Relaxed structures from a DFT study of these cases, among others:
- an antiparallel bilayer of PtS2 on HfS2 in AbC AcB stacking; sites lettered from the bottom, anions in capitals, strained to a common lattice
- an antiparallel bilayer of PtS2 on HfS2 in AbC BaC stacking; sites lettered from the bottom, anions in capitals, strained to a common lattice
- an antiparallel bilayer of PtS2 on HfS2 midway between AbC AcB and AbC BaC stacking; sites lettered from the bottom, anions in capitals, strained to a common lattice
- an antiparallel bilayer of PtS2 on HfS2 in AbC CbA stacking; sites lettered from the bottom, anions in capitals, strained to a common lattice
- an antiparallel bilayer of PtS2 on HfS2 sliding from AbC AcB to AbC BaC stacking; sites lettered from the bottom, anions in capitals, strained to a common lattice
- an antiparallel bilayer of PtS2 on HfS2 with its upper layer shifted 1/6 of the cell's long diagonal from AbC CbA stacking; sites lettered from the bottom, anions in capitals, strained to a common lattice
- an antiparallel bilayer of PtS2 on HfS2 with its upper layer shifted 5/12 of the cell's long diagonal from AbC CbA stacking; sites lettered from the bottom, anions in capitals, strained to a common lattice
- an antiparallel bilayer of PtS2 on HfS2 with its upper layer shifted 7/12 of the cell's long diagonal from AbC CbA stacking; sites lettered from the bottom, anions in capitals, strained to a common lattice

They can include metastable forms, forms that only their symmetry keeps from distorting, and reference structures, such as a clean host or a free molecule. Many lattices were held, and may come from another functional.

A free-standing sheet (1 Pt and 2 S atoms), relaxed in r2SCAN+rVV10:
3
Lattice="3.0761 -1.7636 0 3.0761 1.7636 0 0 0 17" pbc="T T F"
S 0.004 0 7.259
Pt 2.051 0 8.5
S 4.097 0 9.741

A free-standing sheet (1 Hf and 2 S atoms), relaxed in r2SCAN+rVV10:
3
Lattice="3.0949 -1.7868 0 3.0949 1.7868 0 0 0 17" pbc="T T F"
S 0 0 7.038
Hf 2.063 0 8.5
S 4.127 0 9.962

A free-standing sheet (1 Pt and 2 S atoms), relaxed in r2SCAN+rVV10:
3
Lattice="3.0949 -1.7868 0 3.0949 1.7868 0 0 0 17" pbc="T T F"
S 0 0 7.278
Pt 2.063 0 8.5
S 4.127 0 9.722

A free-standing sheet (1 Hf, 1 Pt and 4 S atoms), relaxed in r2SCAN+rVV10:
6
Lattice="3.0949 -1.7868 0 3.0949 1.7868 0 0 0 23" pbc="T T F"
S 0 0 6.999
Hf 2.063 0 8.462
S 4.127 0 9.923
S 4.127 0 13.556
Pt 2.063 0 14.778
S 0 0 16.001

A free-standing sheet (1 Hf, 1 Pt and 4 S atoms), relaxed in r2SCAN+rVV10 with the layers' lateral shift held:
6
Lattice="3.0949 -1.7868 0 3.0949 1.7868 0 0 0 23" pbc="T T F"
S 0.001 0 7.131
Hf 2.065 0 8.594
S 4.124 0 10.055
S 5.161 0 13.425
Pt 3.094 0 14.646
S 1.03 0 15.869

A free-standing sheet (1 Hf, 1 Pt and 4 S atoms), relaxed in r2SCAN+rVV10:
6
Lattice="3.0949 -1.7868 0 3.0949 1.7868 0 0 0 23" pbc="T T F"
S 0 0 7.303
Hf 2.063 0 8.765
S 4.127 0 10.228
S 0 0 13.253
Pt 4.127 0 14.473
S 2.063 0 15.697

A free-standing sheet (1 Hf, 1 Pt and 4 S atoms), relaxed in r2SCAN+rVV10 with the layers' lateral shift held:
6
Lattice="3.0949 -1.7868 0 3.0949 1.7868 0 0 0 23" pbc="T T F"
S 6.189 0 7.276
Hf 2.063 0 8.738
S 4.128 0 10.201
S 0.515 0 13.28
Pt 4.642 0 14.501
S 2.58 0 15.724

A free-standing sheet (1 Hf, 1 Pt and 4 S atoms), relaxed in r2SCAN+rVV10 with the layers' lateral shift held:
6
Lattice="3.0949 -1.7868 0 3.0949 1.7868 0 0 0 23" pbc="T T F"
S 0 0 7.247
Hf 2.063 0 8.709
S 4.127 0 10.172
S 1.032 0 13.309
Pt 5.157 0 14.529
S 3.095 0 15.753

A free-standing sheet (1 Hf, 1 Pt and 4 S atoms), relaxed in r2SCAN+rVV10 with the layers' lateral shift held:
6
Lattice="3.0949 -1.7868 0 3.0949 1.7868 0 0 0 23" pbc="T T F"
S 0 0 7.264
Hf 2.064 0 8.726
S 4.125 0 10.188
S 1.549 0 13.293
Pt 5.673 0 14.512
S 3.61 0 15.736

A free-standing sheet (1 Hf, 1 Pt and 4 S atoms), relaxed in r2SCAN+rVV10:
6
Lattice="3.0949 -1.7868 0 3.0949 1.7868 0 0 0 23" pbc="T T F"
S 0 0 7.29
Hf 2.063 0 8.751
S 4.127 0 10.214
S 2.063 0 13.268
Pt 0 0 14.486
S 4.127 0 15.711

A free-standing sheet (1 Hf, 1 Pt and 4 S atoms), relaxed in r2SCAN+rVV10 with the layers' lateral shift held:
6
Lattice="3.0949 -1.7868 0 3.0949 1.7868 0 0 0 23" pbc="T T F"
S 6.189 0 7.126
Hf 2.062 0 8.588
S 4.129 0 10.05
S 3.092 0 13.43
Pt 1.033 0 14.651
S 5.159 0 15.874

A free-standing sheet (1 Hf and 2 S atoms), relaxed in rev-vdW-DF2:
3
Lattice="3.1002 -1.7899 0 3.1002 1.7899 0 0 0 17" pbc="T T F"
S 0 0 7.029
Hf 2.067 0 8.5
S 4.134 0 9.971

A free-standing sheet (1 Pt and 2 S atoms), relaxed in rev-vdW-DF2:
3
Lattice="3.1002 -1.7899 0 3.1002 1.7899 0 0 0 17" pbc="T T F"
S 0 0 7.27
Pt 2.067 0 8.5
S 4.134 0 9.73

A free-standing sheet (1 Hf, 1 Pt and 4 S atoms), relaxed in rev-vdW-DF2:
6
Lattice="3.1002 -1.7899 0 3.1002 1.7899 0 0 0 23" pbc="T T F"
S 0 0 7.03
Hf 2.067 0 8.502
S 4.134 0 9.973
S 4.134 0 13.508
Pt 2.067 0 14.738
S 0 0 15.969

A free-standing sheet (1 Hf, 1 Pt and 4 S atoms), relaxed in rev-vdW-DF2 with the layers' lateral shift held:
6
Lattice="3.1002 -1.7899 0 3.1002 1.7899 0 0 0 23" pbc="T T F"
S 0.001 0 7.154
Hf 2.069 0 8.626
S 4.13 0 10.097
S 5.17 0 13.384
Pt 3.099 0 14.614
S 1.032 0 15.845

A free-standing sheet (1 Hf, 1 Pt and 4 S atoms), relaxed in rev-vdW-DF2:
6
Lattice="3.1002 -1.7899 0 3.1002 1.7899 0 0 0 23" pbc="T T F"
S 0 0 7.325
Hf 2.067 0 8.796
S 4.134 0 10.27
S 0 0 13.213
Pt 4.134 0 14.443
S 2.067 0 15.675

A free-standing sheet (1 Hf, 1 Pt and 4 S atoms), relaxed in rev-vdW-DF2 with the layers' lateral shift held:
6
Lattice="3.1002 -1.7899 0 3.1002 1.7899 0 0 0 23" pbc="T T F"
S 6.2 0 7.295
Hf 2.066 0 8.766
S 4.135 0 10.239
S 0.516 0 13.244
Pt 4.65 0 14.473
S 2.585 0 15.705

A free-standing sheet (1 Hf, 1 Pt and 4 S atoms), relaxed in rev-vdW-DF2 with the layers' lateral shift held:
6
Lattice="3.1002 -1.7899 0 3.1002 1.7899 0 0 0 23" pbc="T T F"
S 0 0 7.269
Hf 2.067 0 8.74
S 4.134 0 10.213
S 1.034 0 13.27
Pt 5.166 0 14.498
S 3.101 0 15.731

A free-standing sheet (1 Hf, 1 Pt and 4 S atoms), relaxed in rev-vdW-DF2 with the layers' lateral shift held:
6
Lattice="3.1002 -1.7899 0 3.1002 1.7899 0 0 0 23" pbc="T T F"
S 0 0 7.287
Hf 2.068 0 8.758
S 4.132 0 10.231
S 1.552 0 13.253
Pt 5.682 0 14.48
S 3.617 0 15.713

A free-standing sheet (1 Hf, 1 Pt and 4 S atoms), relaxed in rev-vdW-DF2:
6
Lattice="3.1002 -1.7899 0 3.1002 1.7899 0 0 0 23" pbc="T T F"
S 0 0 7.316
Hf 2.067 0 8.786
S 4.134 0 10.26
S 2.067 0 13.224
Pt 0 0 14.451
S 4.134 0 15.684

A free-standing sheet (1 Hf, 1 Pt and 4 S atoms), relaxed in rev-vdW-DF2 with the layers' lateral shift held:
6
Lattice="3.1002 -1.7899 0 3.1002 1.7899 0 0 0 23" pbc="T T F"
S -0.001 0 7.149
Hf 2.064 0 8.62
S 4.136 0 10.091
S 3.098 0 13.39
Pt 1.035 0 14.62
S 5.168 0 15.851

A free-standing sheet (1 Hf and 2 S atoms), relaxed in optB86b-vdW:
3
Lattice="3.0971 -1.7881 0 3.0971 1.7881 0 0 0 17" pbc="T T F"
S 0 0 7.028
Hf 2.065 0 8.5
S 4.13 0 9.972

A free-standing sheet (1 Pt and 2 S atoms), relaxed in optB86b-vdW:
3
Lattice="3.0972 -1.7881 0 3.0972 1.7881 0 0 0 17" pbc="T T F"
S 0 0 7.268
Pt 2.065 0 8.5
S 4.13 0 9.732

A free-standing sheet (1 Hf, 1 Pt and 4 S atoms), relaxed in optB86b-vdW:
6
Lattice="3.0971 -1.7881 0 3.0971 1.7881 0 0 0 23" pbc="T T F"
S 0 0 7.027
Hf 2.065 0 8.5
S 4.13 0 9.973
S 4.13 0 13.509
Pt 2.065 0 14.74
S 0 0 15.973

A free-standing sheet (1 Hf, 1 Pt and 4 S atoms), relaxed in optB86b-vdW with the layers' lateral shift held:
6
Lattice="3.0971 -1.7881 0 3.0971 1.7881 0 0 0 23" pbc="T T F"
S 0.001 0 7.149
Hf 2.067 0 8.622
S 4.126 0 10.095
S 5.165 0 13.387
Pt 3.096 0 14.618
S 1.031 0 15.851

A free-standing sheet (1 Hf, 1 Pt and 4 S atoms), relaxed in optB86b-vdW:
6
Lattice="3.0971 -1.7881 0 3.0971 1.7881 0 0 0 23" pbc="T T F"
S 0 0 7.318
Hf 2.065 0 8.79
S 4.13 0 10.266
S 0 0 13.218
Pt 4.13 0 14.449
S 2.065 0 15.682

A free-standing sheet (1 Hf, 1 Pt and 4 S atoms), relaxed in optB86b-vdW with the layers' lateral shift held:
6
Lattice="3.0971 -1.7881 0 3.0971 1.7881 0 0 0 23" pbc="T T F"
S 6.193 0 7.288
Hf 2.064 0 8.761
S 4.131 0 10.236
S 0.515 0 13.248
Pt 4.646 0 14.478
S 2.582 0 15.711

A free-standing sheet (1 Hf, 1 Pt and 4 S atoms), relaxed in optB86b-vdW with the layers' lateral shift held:
6
Lattice="3.0971 -1.7881 0 3.0971 1.7881 0 0 0 23" pbc="T T F"
S 0 0 7.261
Hf 2.065 0 8.733
S 4.13 0 10.208
S 1.033 0 13.276
Pt 5.161 0 14.505
S 3.098 0 15.739

A free-standing sheet (1 Hf, 1 Pt and 4 S atoms), relaxed in optB86b-vdW with the layers' lateral shift held:
6
Lattice="3.0971 -1.7881 0 3.0971 1.7881 0 0 0 23" pbc="T T F"
S 0 0 7.281
Hf 2.066 0 8.753
S 4.128 0 10.227
S 1.55 0 13.257
Pt 5.677 0 14.486
S 3.613 0 15.72

A free-standing sheet (1 Hf, 1 Pt and 4 S atoms), relaxed in optB86b-vdW:
6
Lattice="3.0971 -1.7881 0 3.0971 1.7881 0 0 0 23" pbc="T T F"
S 0 0 7.308
Hf 2.065 0 8.779
S 4.13 0 10.254
S 2.065 0 13.23
Pt 0 0 14.458
S 4.13 0 15.693

A free-standing sheet (1 Hf, 1 Pt and 4 S atoms), relaxed in optB86b-vdW with the layers' lateral shift held:
6
Lattice="3.0971 -1.7881 0 3.0971 1.7881 0 0 0 23" pbc="T T F"
S -0.001 0 7.144
Hf 2.062 0 8.617
S 4.132 0 10.09
S 3.095 0 13.392
Pt 1.034 0 14.623
S 5.163 0 15.856

A free-standing sheet (1 Pt and 2 S atoms), relaxed in LDA:
3
Lattice="3.0658 -1.77 0 3.0658 1.77 0 0 0 17" pbc="T T F"
S 0 0 7.297
Pt 2.044 0 8.5
S 4.088 0 9.703

A free-standing sheet (1 Hf, 1 Pt and 4 S atoms), relaxed in LDA:
6
Lattice="3.0658 -1.77 0 3.0658 1.77 0 0 0 23" pbc="T T F"
S 0 0 7.114
Hf 2.044 0 8.569
S 4.088 0 10.024
S 4.088 0 13.479
Pt 2.044 0 14.683
S 0 0 15.886

A free-standing sheet (1 Hf, 1 Pt and 4 S atoms), relaxed in LDA with the layers' lateral shift held:
6
Lattice="3.0658 -1.77 0 3.0658 1.77 0 0 0 23" pbc="T T F"
S 0 0 7.248
Hf 2.045 0 8.703
S 4.086 0 10.16
S 5.112 0 13.345
Pt 3.065 0 14.548
S 1.021 0 15.751

A free-standing sheet (1 Hf, 1 Pt and 4 S atoms), relaxed in LDA:
6
Lattice="3.0658 -1.77 0 3.0658 1.77 0 0 0 23" pbc="T T F"
S 0 0 7.431
Hf 2.044 0 8.885
S 4.088 0 10.345
S 0 0 13.16
Pt 4.088 0 14.365
S 2.044 0 15.569

A free-standing sheet (1 Hf, 1 Pt and 4 S atoms), relaxed in LDA with the layers' lateral shift held:
6
Lattice="3.0658 -1.77 0 3.0658 1.77 0 0 0 23" pbc="T T F"
S -0.001 0 7.402
Hf 2.043 0 8.856
S 4.089 0 10.315
S 0.51 0 13.19
Pt 4.599 0 14.394
S 2.556 0 15.598

A free-standing sheet (1 Hf, 1 Pt and 4 S atoms), relaxed in LDA with the layers' lateral shift held:
6
Lattice="3.0658 -1.77 0 3.0658 1.77 0 0 0 23" pbc="T T F"
S 0 0 7.373
Hf 2.044 0 8.826
S 4.088 0 10.285
S 1.022 0 13.22
Pt 5.109 0 14.423
S 3.067 0 15.627

A free-standing sheet (1 Hf, 1 Pt and 4 S atoms), relaxed in LDA with the layers' lateral shift held:
6
Lattice="3.0658 -1.77 0 3.0658 1.77 0 0 0 23" pbc="T T F"
S 0 0 7.391
Hf 2.045 0 8.844
S 4.087 0 10.303
S 1.534 0 13.203
Pt 5.619 0 14.404
S 3.577 0 15.609

A free-standing sheet (1 Hf, 1 Pt and 4 S atoms), relaxed in LDA:
6
Lattice="3.0658 -1.77 0 3.0658 1.77 0 0 0 23" pbc="T T F"
S 0 0 7.422
Hf 2.044 0 8.874
S 4.088 0 10.334
S 2.044 0 13.173
Pt 0 0 14.373
S 4.088 0 15.579

A free-standing sheet (1 Hf, 1 Pt and 4 S atoms), relaxed in LDA with the layers' lateral shift held:
6
Lattice="3.0658 -1.77 0 3.0658 1.77 0 0 0 23" pbc="T T F"
S 0 0 7.24
Hf 2.043 0 8.694
S 4.089 0 10.151
S 3.064 0 13.354
Pt 1.024 0 14.556
S 5.11 0 15.76

A free-standing sheet (1 Hf, 1 Pt and 4 S atoms), relaxed in r2SCAN+rVV10 with the layers' lateral shift held:
6
Lattice="3.0949 -1.7868 0 3.0949 1.7868 0 0 0 23" pbc="T T F"
S 3.095 1.785 7.2
Hf 2.063 -0.001 8.663
S 4.127 0.003 10.125
S 1.032 0.443 13.356
Pt 5.158 0.448 14.576
S 3.095 0.448 15.8
